Relaxed structures from a DFT study of these cases:
- the reaction Ni* + 2 Cl* + 2 H2O(g) → Ni vacancy + Ni(OH)2(g) + 2 HCl(g) at a top Ni atom (originally bonded to 5 Cl) on NiCl2(10-14)
- the etch reaction NiCl2(s) + 2 H2O(g) → Ni(OH)2(g) + 2 HCl(g) of bulk NiCl2 (R-3m)
- a top Ni atom (originally bonded to 5 Cl) carrying 1 OH (the surface has 1 Cl fewer) on NiCl2(10-14)
- a top Ni atom (originally bonded to 5 Cl) carrying 2 OH (the surface has 2 Cl fewer) on NiCl2(10-14)
- the reaction Ni* + 2 Cl* → Ni vacancy + NiCl2(g) at a top Ni atom (originally bonded to 5 Cl) on NiCl2(10-14)
- the reaction Ni(OH)* + Cl* + H2O(g) → Ni(OH)2* + HCl(g) at a top Ni atom (originally bonded to 5 Cl) on NiCl2(10-14)
- the reaction Ni(OH)2* → Ni vacancy + Ni(OH)2(g) at a top Ni atom (originally bonded to 5 Cl) on NiCl2(10-14)

They can include metastable forms and reference structures, such as a clean host or a free molecule. Learned potentials proposed many of the starting structures, and made any amorphous part.

A slab (47 Cl, 1 H, 24 Ni and 1 O atoms, net moment 48 μB), relaxed in r2SCAN+rVV10 with the first 18 atoms held:
73
Lattice="12.4831 0 0 -4.6805 11.5724 0 0 0 27.5" pbc="T T F"
Cl 9.55 1.821 6
Cl 6.689 3.749 6
Cl 3.828 5.678 6
Cl 0.968 7.607 6
Cl -1.893 9.536 6
Cl 7.73 11.464 6
Cl 4.924 1.132 6.312
Cl 2.064 3.06 6.312
Cl -0.797 4.989 6.312
Cl 8.825 6.918 6.312
Cl 5.965 8.847 6.312
Cl 3.104 10.775 6.312
Ni 7.295 1.563 6.384
Ni 4.435 3.492 6.384
Ni 1.574 5.42 6.384
Ni -1.287 7.349 6.384
Ni 8.336 9.278 6.384
Ni 5.475 11.207 6.384
Ni 4.863 1.044 8.723
Cl 7.222 1.451 8.7
Cl -0.346 2.576 8.746
Ni 2.004 2.977 8.718
Cl 4.364 3.384 8.7
Cl 9.27 4.501 8.737
Ni -0.867 4.901 8.719
Cl 1.498 5.314 8.704
Cl 6.412 6.434 8.748
Ni 8.767 6.822 8.72
Cl -1.358 7.24 8.702
Ni 5.907 8.761 8.719
Cl 8.266 9.166 8.704
Ni 3.045 10.688 8.723
Cl 5.405 11.099 8.7
Cl 2.512 0.649 8.763
Cl 3.555 8.364 8.762
Cl 0.691 10.289 8.765
Cl 4.818 0.981 11.119
Cl 9.741 2.042 11.107
Ni -0.397 2.516 11.129
Cl 1.958 2.923 11.108
Cl 6.829 4.006 11.108
Ni 9.187 4.371 11.137
Cl -0.94 4.831 11.116
Ni 6.382 6.363 11.13
Cl 8.724 6.735 11.115
Cl 5.869 8.702 11.109
Cl 2.998 10.625 11.119
Cl 0.122 0.181 11.189
Ni 2.471 0.594 11.156
Cl 4.029 5.963 11.187
Cl 1.164 7.88 11.185
Ni 3.522 8.3 11.155
Cl -1.707 9.817 11.185
Ni 0.651 10.223 11.156
O 8.997 4.084 13.153
Ni 9.638 2.108 13.419
Ni 6.922 3.938 13.419
Ni 0.042 0.134 13.508
Cl -0.471 2.526 13.531
Ni 4.01 5.872 13.507
Cl 6.42 6.291 13.532
Ni 1.104 7.778 13.5
Ni -1.784 9.725 13.499
Cl 2.417 0.527 13.567
H 9.465 4.777 13.638
Cl 3.486 8.221 13.567
Cl 0.59 10.129 13.573
Cl 7.436 1.771 13.923
Cl 4.648 3.715 13.907
Cl 1.741 5.606 13.895
Cl -1.174 7.515 13.876
Cl 8.447 9.503 13.898
Cl 5.604 11.49 13.906

A slab (47 Cl, 1 H, 24 Ni and 1 O atoms, net moment 48 μB), relaxed in r2SCAN+rVV10 with the first 18 atoms held:
73
Lattice="12.4831 0 0 -4.6805 11.5724 0 0 0 27.5" pbc="T T F"
Cl 9.55 1.821 6
Cl 6.689 3.749 6
Cl 3.828 5.678 6
Cl 0.968 7.607 6
Cl -1.893 9.536 6
Cl 7.73 11.464 6
Cl 4.924 1.132 6.312
Cl 2.064 3.06 6.312
Cl -0.797 4.989 6.312
Cl 8.825 6.918 6.312
Cl 5.965 8.847 6.312
Cl 3.104 10.775 6.312
Ni 7.295 1.563 6.384
Ni 4.435 3.492 6.384
Ni 1.574 5.42 6.384
Ni -1.287 7.349 6.384
Ni 8.336 9.278 6.384
Ni 5.475 11.207 6.384
Cl 2.5 0.643 8.739
Ni 4.85 1.04 8.717
Cl 7.232 1.446 8.709
Ni 1.986 2.969 8.722
Cl 4.355 3.376 8.701
Ni -0.848 4.914 8.727
Cl 1.507 5.313 8.698
Cl 6.42 6.416 8.739
Ni 8.77 6.812 8.722
Cl -1.361 7.247 8.698
Cl 3.558 8.346 8.745
Ni 5.908 8.744 8.717
Cl 8.259 9.16 8.701
Cl 0.681 10.285 8.745
Ni 3.031 10.667 8.708
Cl 5.391 11.104 8.709
Cl -0.38 2.585 8.772
Cl 9.301 4.474 8.772
H 9.544 1.812 10.761
Cl 0.069 0.202 11.128
Ni 2.44 0.582 11.128
Cl 4.8 0.971 11.098
Cl 1.939 2.902 11.1
Cl 6.923 3.997 11.129
Cl -0.86 4.896 11.12
Cl 4.021 5.937 11.147
Ni 6.386 6.338 11.128
Cl 8.725 6.743 11.1
Ni 3.514 8.278 11.136
Cl 5.862 8.672 11.098
Cl -1.725 9.811 11.147
Ni 0.635 10.219 11.136
Cl 2.997 10.617 11.094
Ni -0.456 2.556 11.171
Ni 9.302 4.393 11.171
Cl 1.154 7.882 11.152
O 9.971 2.445 11.356
Ni 9.685 2.022 13.305
Ni 0.023 0.061 13.437
Ni 6.81 3.901 13.437
Cl 2.395 0.483 13.532
Ni 3.944 5.828 13.464
Cl 6.311 6.259 13.532
Ni 1.076 7.767 13.47
Cl 3.451 8.194 13.538
Ni -1.797 9.699 13.464
Cl 0.581 10.129 13.538
Cl 7.428 1.699 13.648
Cl -0.441 2.421 13.569
Cl 9.172 4.356 13.569
Cl 5.552 11.381 13.648
Cl 4.557 3.638 13.831
Cl 8.426 9.446 13.831
Cl 1.689 5.581 13.851
Cl -1.181 7.515 13.851

A slab (47 Cl, 1 H, 24 Ni and 1 O atoms, net moment 48 μB), relaxed in r2SCAN+rVV10 with the first 18 atoms held:
73
Lattice="12.4831 0 0 -4.6805 11.5724 0 0 0 27.5" pbc="T T F"
Cl 9.55 1.821 6
Cl 6.689 3.749 6
Cl 3.828 5.678 6
Cl 0.968 7.607 6
Cl -1.893 9.536 6
Cl 7.73 11.464 6
Cl 4.924 1.132 6.312
Cl 2.064 3.06 6.312
Cl -0.797 4.989 6.312
Cl 8.825 6.918 6.312
Cl 5.965 8.847 6.312
Cl 3.104 10.775 6.312
Ni 7.295 1.563 6.384
Ni 4.435 3.492 6.384
Ni 1.574 5.42 6.384
Ni -1.287 7.349 6.384
Ni 8.336 9.278 6.384
Ni 5.475 11.207 6.384
Ni 4.863 1.041 8.724
Cl 7.221 1.449 8.703
Cl -0.341 2.583 8.746
Ni 2.009 2.976 8.718
Cl 4.369 3.382 8.7
Ni -0.855 4.907 8.718
Cl 1.506 5.318 8.7
Ni 8.764 6.828 8.723
Cl -1.362 7.247 8.701
Ni 5.902 8.755 8.72
Cl 8.258 9.167 8.703
Ni 3.043 10.683 8.722
Cl 5.398 11.095 8.703
Cl 2.517 0.646 8.756
Cl 9.277 4.506 8.754
Cl 6.413 6.427 8.762
Cl 3.551 8.354 8.758
Cl 0.694 10.284 8.762
Cl 4.815 0.968 11.118
Cl 9.756 2.098 11.15
Ni -0.376 2.529 11.136
Cl 1.975 2.914 11.103
Ni 9.236 4.429 11.15
Cl -0.901 4.854 11.103
Cl 8.715 6.756 11.117
Ni 3.5 8.277 11.145
Cl 5.852 8.685 11.118
Cl 2.995 10.61 11.121
Cl 0.104 0.187 11.151
Ni 2.459 0.579 11.15
Cl 6.879 4.006 11.161
Cl 4.011 5.941 11.173
Ni 6.371 6.347 11.154
Cl 1.143 7.875 11.173
Cl -1.726 9.807 11.161
Ni 0.633 10.215 11.154
Ni -0.046 0.118 13.467
Ni 9.752 1.932 13.47
Cl -0.398 2.499 13.534
Ni 6.829 3.85 13.477
Ni 3.952 5.819 13.488
Ni 1.052 7.774 13.489
Ni -1.853 9.702 13.477
Cl 2.381 0.471 13.554
Cl 9.169 4.313 13.555
Cl 6.314 6.239 13.559
Cl 3.453 8.207 13.558
Cl 0.556 10.119 13.56
H 5.309 10.963 13.666
O 10.524 0.179 13.804
Cl 7.478 1.648 13.836
Cl 8.347 9.475 13.837
Cl 4.567 3.621 13.86
Cl 1.692 5.596 13.88
Cl -1.216 7.519 13.856

A slab (46 Cl, 2 H, 24 Ni and 2 O atoms, net moment 48 μB), relaxed in r2SCAN+rVV10 with the first 18 atoms held:
74
Lattice="12.4831 0 0 -4.6805 11.5724 0 0 0 27.5" pbc="T T F"
Cl 9.55 1.821 6
Cl 6.689 3.749 6
Cl 3.828 5.678 6
Cl 0.968 7.607 6
Cl -1.893 9.536 6
Cl 7.73 11.464 6
Cl 4.924 1.132 6.312
Cl 2.064 3.06 6.312
Cl -0.797 4.989 6.312
Cl 8.825 6.918 6.312
Cl 5.965 8.847 6.312
Cl 3.104 10.775 6.312
Ni 7.295 1.563 6.384
Ni 4.435 3.492 6.384
Ni 1.574 5.42 6.384
Ni -1.287 7.349 6.384
Ni 8.336 9.278 6.384
Ni 5.475 11.207 6.384
Cl 2.5 0.641 8.747
Ni 4.849 1.04 8.72
Cl 7.229 1.446 8.708
Ni 1.983 2.97 8.723
Cl 4.349 3.377 8.699
Cl 9.299 4.472 8.738
Ni -0.857 4.91 8.726
Cl 1.499 5.313 8.7
Cl 6.418 6.42 8.725
Ni 8.772 6.803 8.718
Cl -1.36 7.245 8.699
Ni 5.913 8.746 8.718
Cl 8.264 9.156 8.702
Ni 3.036 10.672 8.717
Cl 5.396 11.106 8.71
Cl -0.377 2.582 8.757
Cl 3.56 8.353 8.754
Cl 0.689 10.283 8.755
H 9.574 1.722 10.706
Cl 0.071 0.204 11.146
Ni 2.439 0.59 11.136
Cl 4.8 0.969 11.105
Cl 1.928 2.908 11.101
Cl 6.865 3.977 11.061
Ni 9.251 4.318 11.139
Cl -0.901 4.879 11.124
Ni 6.395 6.33 11.11
Cl 8.729 6.702 11.098
Ni 3.529 8.285 11.147
Cl 5.879 8.672 11.098
Ni 0.638 10.22 11.146
Cl 3 10.619 11.108
Ni -0.47 2.549 11.151
Cl 4.033 5.947 11.17
Cl 1.164 7.883 11.172
Cl -1.725 9.812 11.165
O 9.968 2.386 11.287
O 8.995 4.072 13.143
Ni 9.647 2.098 13.249
Ni 6.926 3.909 13.369
Ni 0.014 0.112 13.453
Cl 2.393 0.509 13.542
Ni 4.012 5.846 13.488
Cl 6.422 6.261 13.513
Ni 1.1 7.764 13.484
Ni -1.8 9.715 13.481
Cl -0.485 2.504 13.554
H 9.463 4.749 13.648
Cl 3.487 8.204 13.552
Cl 0.578 10.122 13.556
Cl 7.432 1.705 13.676
Cl 5.556 11.453 13.68
Cl 4.655 3.684 13.87
Cl 1.743 5.592 13.883
Cl -1.181 7.511 13.862
Cl 8.428 9.484 13.858

A slab (46 Cl, 2 H, 24 Ni and 2 O atoms, net moment 48 μB), relaxed in r2SCAN+rVV10 with the first 18 atoms held:
74
Lattice="12.4831 0 0 -4.6805 11.5724 0 0 0 27.5" pbc="T T F"
Cl 9.55 1.821 6
Cl 6.689 3.749 6
Cl 3.828 5.678 6
Cl 0.968 7.607 6
Cl -1.893 9.536 6
Cl 7.73 11.464 6
Cl 4.924 1.132 6.312
Cl 2.064 3.06 6.312
Cl -0.797 4.989 6.312
Cl 8.825 6.918 6.312
Cl 5.965 8.847 6.312
Cl 3.104 10.775 6.312
Ni 7.295 1.563 6.384
Ni 4.435 3.492 6.384
Ni 1.574 5.42 6.384
Ni -1.287 7.349 6.384
Ni 8.336 9.278 6.384
Ni 5.475 11.207 6.384
Cl 2.5 0.646 8.736
Ni 4.849 1.04 8.721
Cl 7.231 1.446 8.711
Ni 1.992 2.976 8.717
Cl 4.362 3.377 8.699
Ni -0.844 4.925 8.724
Cl 1.515 5.322 8.696
Cl 6.417 6.419 8.745
Ni 8.771 6.814 8.723
Cl -1.36 7.256 8.696
Cl 3.554 8.348 8.745
Ni 5.907 8.745 8.717
Cl 8.256 9.162 8.702
Ni 3.033 10.67 8.708
Cl 5.394 11.1 8.709
Cl -0.374 2.601 8.76
Cl 9.305 4.48 8.767
Cl 0.686 10.285 8.752
H 9.574 1.825 10.734
Cl 0.055 0.222 11.109
Ni 2.427 0.583 11.129
Cl 4.792 0.966 11.103
Cl 1.951 2.91 11.089
Cl 6.928 3.98 11.12
Cl -0.857 4.917 11.112
Ni 6.389 6.321 11.133
Cl 8.721 6.737 11.101
Ni 3.505 8.264 11.134
Cl 5.853 8.669 11.107
Cl -1.744 9.809 11.14
Ni 0.618 10.215 11.144
Cl 2.998 10.607 11.101
Ni -0.441 2.578 11.158
Ni 9.309 4.388 11.171
Cl 4.019 5.928 11.152
Cl 1.148 7.878 11.158
O 9.993 2.452 11.339
Ni 9.77 1.966 13.288
Ni 12.42 0.123 13.42
Ni 6.838 3.835 13.425
H 5.281 10.974 13.448
Cl 2.361 0.467 13.528
Cl -0.387 2.499 13.547
Ni 3.957 5.805 13.467
Cl 6.316 6.222 13.531
Ni 1.05 7.774 13.475
Cl 3.455 8.2 13.54
Ni -1.869 9.7 13.453
Cl 0.549 10.119 13.539
O 10.49 0.189 13.615
Cl 7.496 1.619 13.604
Cl 9.169 4.32 13.565
Cl 4.576 3.603 13.818
Cl -1.218 7.52 13.845
Cl 8.324 9.48 13.794
Cl 1.696 5.595 13.865

A molecule (2 H, 1 Ni and 2 O atoms, net moment 2 μB), relaxed in r2SCAN+rVV10:
5
pbc="F F F"
Ni -0.104 -0.242 0.242
O -1.484 0.761 0.436
H -1.485 1.717 0.501
O 1.359 -1.048 -0.15
H 1.713 -1.189 -1.029

A molecule (2 H, 1 Ni and 2 O atoms), relaxed in r2SCAN+rVV10:
5
pbc="F F F"
Ni 0.579 0.098 0.32
O -0.119 1.533 -0.243
H -0.867 1.801 0.31
O 0.128 -1.532 0.247
H 0.28 -1.9 -0.635
